Relaxed structures: P63/mmc Zr3Al3C5(0001) on P4/nmm SrHCl(001)

9 cells of Zr3Al3C5(0001) on 5 of SrHCl(001), with [1-100] along [110]; the film is strained by −0.3% and −4.0% in the plane and +1.3% along its normal. The learned potential PET-MAD placed the film on the substrate, for up to three pairs of terminations. DFT then relaxed up to 6 Å on each side of the interface, with the rest of the substrate held and the rest of the film rigid, and the same atoms of each slab alone.

The interface (27 Al, 45 C, 30 Cl, 30 H, 30 Sr and 27 Zr atoms), relaxed in r2SCAN+rVV10:
189
Lattice="4.0846 4.0846 0 -12.2537 8.1691 0 0 0 48" pbc="T T F"
Cl -6.124 4.09 7.217
Cl -2.04 4.09 7.217
Cl 2.045 4.09 7.217
Cl -10.209 8.174 7.217
Cl -6.124 8.174 7.217
Sr 0.003 2.046 8.33
Sr -8.166 6.13 8.33
Sr -4.081 6.13 8.33
Sr 0.003 6.13 8.33
Sr -8.166 10.215 8.33
H 0.001 0.001 9.735
H -2.044 2.044 9.733
H 2.04 2.044 9.733
H -4.084 4.086 9.735
H 0.001 4.086 9.735
H -6.129 6.129 9.733
H -2.044 6.129 9.733
H -8.168 8.17 9.735
H -4.084 8.17 9.735
H -6.129 10.213 9.733
Sr -6.128 4.087 11.129
Sr -2.043 4.087 11.129
Sr 2.041 4.087 11.129
Sr -10.213 8.171 11.129
Sr -6.128 8.171 11.129
Cl 0 2.042 12.181
Cl -8.169 6.127 12.181
Cl -4.085 6.127 12.181
Cl 0 6.127 12.181
Cl -8.169 10.211 12.181
Cl -6.127 4.085 14.238
Cl -2.042 4.085 14.238
Cl 2.042 4.085 14.238
Cl -10.211 8.169 14.238
Cl -6.127 8.169 14.238
Sr 0 2.042 15.272
Sr -8.169 6.127 15.272
Sr -4.085 6.127 15.272
Sr 0 6.127 15.272
Sr -8.169 10.211 15.272
H 0 0 16.68
H -2.042 2.042 16.68
H 2.042 2.042 16.68
H -4.085 4.085 16.68
H 0 4.085 16.68
H -6.127 6.127 16.68
H -2.042 6.127 16.68
H -8.169 8.169 16.68
H -4.085 8.169 16.68
H -6.127 10.211 16.68
Sr -6.127 4.085 18.089
Sr -2.042 4.085 18.089
Sr 2.042 4.085 18.089
Sr -10.211 8.169 18.089
Sr -6.127 8.169 18.089
Cl 0 2.042 19.123
Cl -8.169 6.127 19.123
Cl -4.085 6.127 19.123
Cl 0 6.127 19.123
Cl -8.169 10.211 19.123
Cl -6.127 4.085 21.18
Cl -2.042 4.085 21.18
Cl 2.042 4.085 21.18
Cl -10.211 8.169 21.18
Cl -6.127 8.169 21.18
Sr 0.002 2.044 22.16
Sr -0.018 6.147 22.209
Sr -8.148 10.193 22.208
Sr -8.158 6.127 22.272
Sr -4.084 6.137 22.272
H -0.036 4.075 23.545
H -10.22 10.174 23.544
H -2.03 2.086 23.556
H -12.209 8.181 23.555
H -4.066 4.074 23.702
H -6.117 6.137 23.655
H -2.02 6.121 23.706
H -8.175 8.19 23.705
H -4.074 8.178 23.655
H -6.138 10.229 23.701
Sr 2.045 4.086 24.749
Sr -6.076 4.065 25.111
Sr -2.019 4.062 25.109
Sr -10.234 8.191 25.108
Sr -6.147 8.219 25.11
Cl 0.036 2.077 26.082
Cl 0.309 5.766 26.178
Cl -7.981 5.991 26.161
Cl -4.221 6.317 26.162
Cl -8.527 10.516 26.177
Al -2.277 4.325 28.499
Al -1.349 7.526 28.526
Al -9.971 7.934 28.499
Al -6.769 8.861 28.529
Al 0.037 2.078 28.563
Al 0.889 5.272 28.595
Al -7.69 5.723 28.601
Al -4.488 6.605 28.601
Al -9.024 11.1 28.596
C 2.749 4.79 29.093
C -0.419 3.89 29.253
C -5.865 5.282 29.257
C -2.698 6.156 29.322
C -8.14 7.514 29.32
C -4.929 8.431 29.256
C -10.405 9.791 29.255
C -3.623 2.974 29.358
C -7.238 10.672 29.357
Zr -1.818 2.535 30.848
Zr -4.068 4.769 30.842
Zr -0.91 5.693 30.831
Zr -11.759 8.392 30.847
Zr -8.603 9.301 30.831
Zr -5.441 10.227 30.843
Zr 1.369 3.41 30.882
Zr -6.341 7.062 30.876
Zr -3.147 7.953 30.875
C 0.03 2.071 32.126
C -2.242 4.321 32.136
C 0.944 5.233 32.141
C -1.343 7.516 32.145
C -9.974 7.967 32.137
C -6.777 8.868 32.145
C -9.062 11.153 32.142
C -7.681 5.698 32.159
C -4.514 6.613 32.16
Zr -3.606 2.971 33.543
Zr -0.428 3.889 33.538
Zr 2.752 4.793 33.52
Zr -5.868 5.251 33.531
Zr -2.702 6.151 33.543
Zr -8.145 7.508 33.543
Zr -4.959 8.427 33.531
Zr -10.405 9.783 33.538
Zr -7.24 10.689 33.543
C -1.787 2.523 34.944
C 1.39 3.431 34.944
C -4.056 4.792 34.944
C -0.879 5.7 34.944
C -6.325 7.061 34.944
C -3.149 7.969 34.944
C -11.772 8.423 34.944
C -8.595 9.331 34.944
C -5.418 10.238 34.944
Zr 0.04 2.081 36.217
Zr -2.229 4.351 36.217
Zr 0.947 5.258 36.217
Zr -7.676 5.712 36.217
Zr -4.499 6.62 36.217
Zr -1.322 7.527 36.217
Zr -9.945 7.981 36.217
Zr -6.768 8.889 36.217
Zr -9.037 11.158 36.217
C -3.599 2.983 37.657
C -0.422 3.891 37.657
C 2.754 4.798 37.657
C -5.869 5.252 37.657
C -2.692 6.16 37.657
C -8.138 7.522 37.657
C -4.961 8.429 37.657
C -10.407 9.791 37.657
C -7.23 10.698 37.657
Al -1.779 2.534 38.551
Al 1.397 3.442 38.551
Al -4.048 4.804 38.551
Al -0.872 5.711 38.551
Al -6.318 7.073 38.551
Al -3.141 7.981 38.551
Al -11.764 8.434 38.551
Al -8.587 9.342 38.551
Al -5.41 10.25 38.551
C -1.78 2.539 40.517
C 1.397 3.447 40.517
C -4.049 4.809 40.517
C -0.872 5.716 40.517
C -6.318 7.078 40.517
C -3.142 7.985 40.517
C -11.764 8.439 40.517
C -8.588 9.347 40.517
C -5.411 10.255 40.517
Al -3.618 2.97 40.755
Al -0.442 3.878 40.755
Al 2.735 4.786 40.755
Al -5.888 5.24 40.755
Al -2.711 6.147 40.755
Al -8.157 7.509 40.755
Al -4.98 8.416 40.755
Al -10.426 9.778 40.755
Al -7.249 10.685 40.755

The strained slab of P63/mmc Zr3Al3C5(0001) alone (27 Al, 45 C and 27 Zr atoms), relaxed in r2SCAN+rVV10:
99
Lattice="4.0846 4.0846 0 -12.2537 8.1691 0 0 0 25.6" pbc="T T F"
Al 0.042 2.079 6.712
Al -2.228 4.349 6.712
Al 0.949 5.256 6.712
Al -7.674 5.71 6.712
Al -4.497 6.618 6.712
Al -1.32 7.525 6.712
Al -9.943 7.979 6.712
Al -6.766 8.887 6.712
Al -9.036 11.156 6.712
C -3.578 2.998 7.331
C -0.402 3.906 7.331
C 2.775 4.814 7.331
C -5.848 5.267 7.331
C -2.671 6.175 7.331
C -8.117 7.537 7.331
C -4.94 8.444 7.331
C -10.386 9.805 7.331
C -7.209 10.713 7.331
Zr -1.786 2.521 8.993
Zr 1.391 3.429 8.993
Zr -4.055 4.79 8.993
Zr -0.878 5.698 8.993
Zr -6.324 7.06 8.993
Zr -3.147 7.967 8.993
Zr -11.77 8.421 8.993
Zr -8.593 9.329 8.993
Zr -5.416 10.236 8.993
C 0.043 2.081 10.25
C -2.226 4.35 10.25
C 0.951 5.258 10.25
C -7.672 5.712 10.25
C -4.495 6.619 10.25
C -1.319 7.527 10.25
C -9.941 7.981 10.25
C -6.765 8.889 10.25
C -9.034 11.158 10.25
Zr -3.585 2.992 11.653
Zr -0.408 3.899 11.653
Zr 2.769 4.807 11.653
Zr -5.854 5.261 11.653
Zr -2.677 6.169 11.653
Zr -8.123 7.53 11.654
Zr -4.946 8.438 11.653
Zr -10.392 9.799 11.653
Zr -7.216 10.707 11.653
C -1.769 2.538 13.056
C 1.408 3.446 13.056
C -4.039 4.808 13.056
C -0.862 5.715 13.056
C -6.308 7.077 13.056
C -3.131 7.984 13.056
C -11.754 8.438 13.056
C -8.577 9.346 13.056
C -5.4 10.254 13.056
Zr 0.057 2.097 14.329
Zr -2.212 4.366 14.329
Zr 0.965 5.274 14.329
Zr -7.658 5.728 14.329
Zr -4.481 6.635 14.329
Zr -1.304 7.543 14.329
Zr -9.927 7.997 14.329
Zr -6.75 8.904 14.329
Zr -9.019 11.174 14.329
C -3.582 2.999 15.769
C -0.405 3.906 15.769
C 2.772 4.814 15.769
C -5.851 5.268 15.769
C -2.674 6.176 15.769
C -8.12 7.537 15.769
C -4.943 8.445 15.769
C -10.389 9.806 15.769
C -7.212 10.714 15.769
Al -1.762 2.55 16.663
Al 1.415 3.458 16.663
Al -4.031 4.819 16.663
Al -0.854 5.727 16.663
Al -6.3 7.088 16.663
Al -3.123 7.996 16.663
Al -11.746 8.45 16.663
Al -8.569 9.358 16.663
Al -5.392 10.265 16.663
C -1.762 2.555 18.629
C 1.415 3.462 18.629
C -4.031 4.824 18.629
C -0.855 5.732 18.629
C -6.301 7.093 18.629
C -3.124 8.001 18.629
C -11.747 8.455 18.629
C -8.57 9.362 18.629
C -5.393 10.27 18.629
Al -3.601 2.986 18.867
Al -0.424 3.893 18.867
Al 2.753 4.801 18.867
Al -5.87 5.255 18.867
Al -2.693 6.163 18.867
Al -8.139 7.524 18.867
Al -4.962 8.432 18.867
Al -10.408 9.793 18.867
Al -7.232 10.701 18.867

The interface (27 Al, 45 C, 30 Cl, 30 H, 30 Sr and 27 Zr atoms), relaxed in r2SCAN+rVV10:
189
Lattice="4.0846 4.0846 0 -12.2537 8.1691 0 0 0 48" pbc="T T F"
Cl -6.124 4.09 7.032
Cl -2.04 4.09 7.032
Cl 2.045 4.09 7.032
Cl -10.209 8.174 7.032
Cl -6.124 8.174 7.032
Sr 0.003 2.046 8.146
Sr -8.166 6.13 8.146
Sr -4.081 6.13 8.146
Sr 0.003 6.13 8.146
Sr -8.166 10.215 8.146
H -2.044 2.044 9.549
H 2.04 2.044 9.549
H -6.129 6.129 9.549
H -2.044 6.129 9.549
H -6.129 10.213 9.549
H 0.001 0.001 9.55
H -4.084 4.086 9.55
H 0.001 4.086 9.55
H -8.168 8.17 9.55
H -4.084 8.17 9.55
Sr -6.128 4.087 10.945
Sr -2.043 4.087 10.945
Sr 2.041 4.087 10.945
Sr -10.213 8.171 10.945
Sr -6.128 8.171 10.945
Cl 0 2.042 11.997
Cl -8.169 6.127 11.997
Cl -4.085 6.127 11.997
Cl 0 6.127 11.997
Cl -8.169 10.211 11.997
Cl -6.127 4.085 14.053
Cl -2.042 4.085 14.053
Cl 2.042 4.085 14.053
Cl -10.211 8.169 14.053
Cl -6.127 8.169 14.053
Sr 0 2.042 15.087
Sr -8.169 6.127 15.087
Sr -4.085 6.127 15.087
Sr 0 6.127 15.087
Sr -8.169 10.211 15.087
H 0 0 16.496
H -2.042 2.042 16.496
H 2.042 2.042 16.496
H -4.085 4.085 16.496
H 0 4.085 16.496
H -6.127 6.127 16.496
H -2.042 6.127 16.496
H -8.169 8.169 16.496
H -4.085 8.169 16.496
H -6.127 10.211 16.496
Sr -6.127 4.085 17.904
Sr -2.042 4.085 17.904
Sr 2.042 4.085 17.904
Sr -10.211 8.169 17.904
Sr -6.127 8.169 17.904
Cl 0 2.042 18.939
Cl -8.169 6.127 18.939
Cl -4.085 6.127 18.939
Cl 0 6.127 18.939
Cl -8.169 10.211 18.939
Cl -6.127 4.085 20.995
Cl -2.042 4.085 20.995
Cl 2.042 4.085 20.995
Cl -10.211 8.169 20.995
Cl -6.127 8.169 20.995
Sr 0 2.038 22.011
Sr -8.17 6.122 22.031
Sr -4.088 6.126 22.01
Sr -0.003 6.123 22.041
Sr -8.174 10.21 22.03
H -0.003 0.006 23.419
H -2.029 2.039 23.424
H 2.027 2.038 23.416
H -4.088 4.097 23.424
H -0.004 4.061 23.42
H -6.12 6.123 23.419
H -2.066 6.122 23.419
H -8.173 8.164 23.425
H -4.088 8.153 23.416
H -6.132 10.207 23.425
Sr -2.047 4.08 24.811
Sr 2.042 4.079 24.823
Sr -10.219 8.168 24.819
Sr -6.127 8.162 24.819
Sr -2.047 8.168 24.823
Cl -8.159 6.082 25.824
Cl -0.024 6.103 25.785
Cl -8.214 10.223 25.828
Cl 0.016 2.018 25.892
Cl -4.106 6.141 25.894
Al 0.207 1.791 28.693
Al -4.316 6.314 28.692
Al 1.115 4.971 28.841
Al -7.515 5.428 28.765
Al -1.135 7.22 28.839
Al -8.847 10.845 28.762
Al -2.05 4.056 28.903
Al -9.763 7.682 28.886
Al -6.592 8.596 28.888
C 2.968 4.526 28.992
C -5.663 4.987 28.991
C -4.742 8.155 29.018
C -10.204 9.531 29.016
C -3.38 2.725 29.091
C -0.204 3.624 29.055
C -2.481 5.9 29.054
C -7.92 7.263 29.083
C -7.011 10.438 29.082
Al -3.396 2.708 31.043
Al -0.21 3.604 31.021
Al 2.968 4.523 30.987
Al -5.665 4.988 30.987
Al -2.5 5.895 31.02
Al -7.93 7.241 31.038
Al -4.744 8.143 31
Al -10.214 9.529 31
Al -7.033 10.428 31.037
C 0.232 1.796 31.899
C -2.032 4.073 31.904
C 1.148 4.973 31.898
C -7.478 5.425 31.898
C -4.309 6.337 31.899
C -1.132 7.253 31.898
C -9.752 7.707 31.902
C -6.567 8.607 31.902
C -8.848 10.88 31.898
Zr -1.571 2.259 33.34
Zr 1.606 3.17 33.338
Zr -3.844 4.532 33.34
Zr -0.666 5.437 33.34
Zr -6.109 6.799 33.339
Zr -2.933 7.709 33.338
Zr -11.557 8.163 33.339
Zr -8.383 9.069 33.34
Zr -5.203 9.974 33.34
C -3.399 2.705 34.664
C -0.222 3.613 34.664
C 2.955 4.521 34.664
C -5.668 4.974 34.664
C -2.491 5.882 34.664
C -7.937 7.244 34.664
C -4.76 8.151 34.664
C -10.206 9.513 34.664
C -7.029 10.421 34.664
Zr 0.227 1.792 36.068
Zr -2.042 4.061 36.068
Zr 1.135 4.969 36.068
Zr -7.488 5.423 36.068
Zr -4.311 6.33 36.068
Zr -1.134 7.238 36.068
Zr -9.757 7.692 36.068
Zr -6.58 8.599 36.068
Zr -8.85 10.868 36.068
C -1.595 2.24 37.479
C 1.582 3.147 37.479
C -3.864 4.509 37.479
C -0.687 5.417 37.479
C -6.133 6.778 37.479
C -2.956 7.686 37.479
C -11.579 8.14 37.479
C -8.402 9.047 37.479
C -5.225 9.955 37.479
Zr -3.424 2.681 38.718
Zr -0.247 3.589 38.718
Zr 2.93 4.497 38.718
Zr -5.693 4.951 38.718
Zr -2.516 5.858 38.718
Zr -7.962 7.22 38.718
Zr -4.785 8.127 38.718
Zr -10.231 9.489 38.718
Zr -7.054 10.397 38.718
C 0.238 1.801 40.494
C -2.031 4.07 40.494
C 1.146 4.978 40.494
C -7.477 5.431 40.494
C -4.3 6.339 40.494
C -1.123 7.247 40.494
C -9.746 7.7 40.494
C -6.57 8.608 40.494
C -8.839 10.877 40.494
Al -1.593 2.238 40.98
Al 1.584 3.146 40.98
Al -3.862 4.507 40.98
Al -0.685 5.415 40.98
Al -6.131 6.776 40.98
Al -2.954 7.684 40.98
Al -11.577 8.138 40.98
Al -8.4 9.046 40.98
Al -5.224 9.953 40.98

The strained slab of P63/mmc Zr3Al3C5(0001) alone (27 Al, 45 C and 27 Zr atoms), relaxed in r2SCAN+rVV10:
99
Lattice="4.0846 4.0846 0 -12.2537 8.1691 0 0 0 25.6" pbc="T T F"
Al 0.204 1.77 6.726
Al -2.065 4.039 6.726
Al 1.112 4.947 6.726
Al -7.511 5.4 6.726
Al -4.334 6.308 6.726
Al -1.157 7.216 6.726
Al -9.78 7.67 6.726
Al -6.603 8.577 6.726
Al -8.872 10.846 6.726
C -3.398 2.705 6.953
C -0.221 3.613 6.953
C 2.956 4.52 6.953
C -5.667 4.974 6.953
C -2.49 5.882 6.953
C -7.936 7.243 6.953
C -4.759 8.151 6.953
C -10.206 9.512 6.953
C -7.029 10.42 6.953
Al -3.406 2.695 8.924
Al -0.229 3.603 8.924
Al 2.948 4.51 8.924
Al -5.675 4.964 8.924
Al -2.498 5.872 8.924
Al -7.944 7.233 8.924
Al -4.767 8.141 8.924
Al -10.213 9.503 8.924
Al -7.036 10.41 8.924
C 0.224 1.786 9.811
C -2.045 4.055 9.811
C 1.132 4.963 9.811
C -7.491 5.417 9.811
C -4.314 6.324 9.811
C -1.138 7.232 9.811
C -9.76 7.686 9.811
C -6.584 8.594 9.811
C -8.853 10.863 9.811
Zr -1.583 2.246 11.25
Zr 1.594 3.154 11.25
Zr -3.852 4.516 11.25
Zr -0.675 5.423 11.25
Zr -6.121 6.785 11.25
Zr -2.945 7.692 11.25
Zr -11.567 8.146 11.251
Zr -8.39 9.054 11.25
Zr -5.214 9.962 11.25
C -3.409 2.69 12.576
C -0.232 3.598 12.576
C 2.945 4.505 12.576
C -5.678 4.959 12.576
C -2.501 5.867 12.576
C -7.947 7.229 12.576
C -4.77 8.136 12.576
C -10.216 9.498 12.576
C -7.039 10.405 12.576
Zr 0.217 1.777 13.98
Zr -2.052 4.046 13.98
Zr 1.125 4.954 13.98
Zr -7.498 5.407 13.98
Zr -4.321 6.315 13.98
Zr -1.144 7.223 13.98
Zr -9.767 7.677 13.98
Zr -6.59 8.584 13.98
Zr -8.86 10.853 13.98
C -1.605 2.225 15.391
C 1.572 3.132 15.391
C -3.874 4.494 15.391
C -0.697 5.402 15.391
C -6.143 6.763 15.391
C -2.966 7.671 15.391
C -11.589 8.125 15.391
C -8.412 9.032 15.391
C -5.235 9.94 15.391
Zr -3.434 2.666 16.63
Zr -0.257 3.574 16.63
Zr 2.92 4.482 16.63
Zr -5.703 4.936 16.63
Zr -2.526 5.843 16.63
Zr -7.972 7.205 16.63
Zr -4.795 8.112 16.63
Zr -10.241 9.474 16.63
Zr -7.064 10.382 16.63
C 0.228 1.786 18.405
C -2.041 4.055 18.405
C 1.136 4.962 18.405
C -7.487 5.416 18.405
C -4.31 6.324 18.405
C -1.133 7.232 18.405
C -9.756 7.685 18.405
C -6.58 8.593 18.405
C -8.849 10.862 18.405
Al -1.603 2.223 18.892
Al 1.574 3.131 18.892
Al -3.872 4.492 18.892
Al -0.695 5.4 18.892
Al -6.141 6.761 18.892
Al -2.964 7.669 18.892
Al -11.587 8.123 18.892
Al -8.411 9.03 18.892
Al -5.234 9.938 18.892
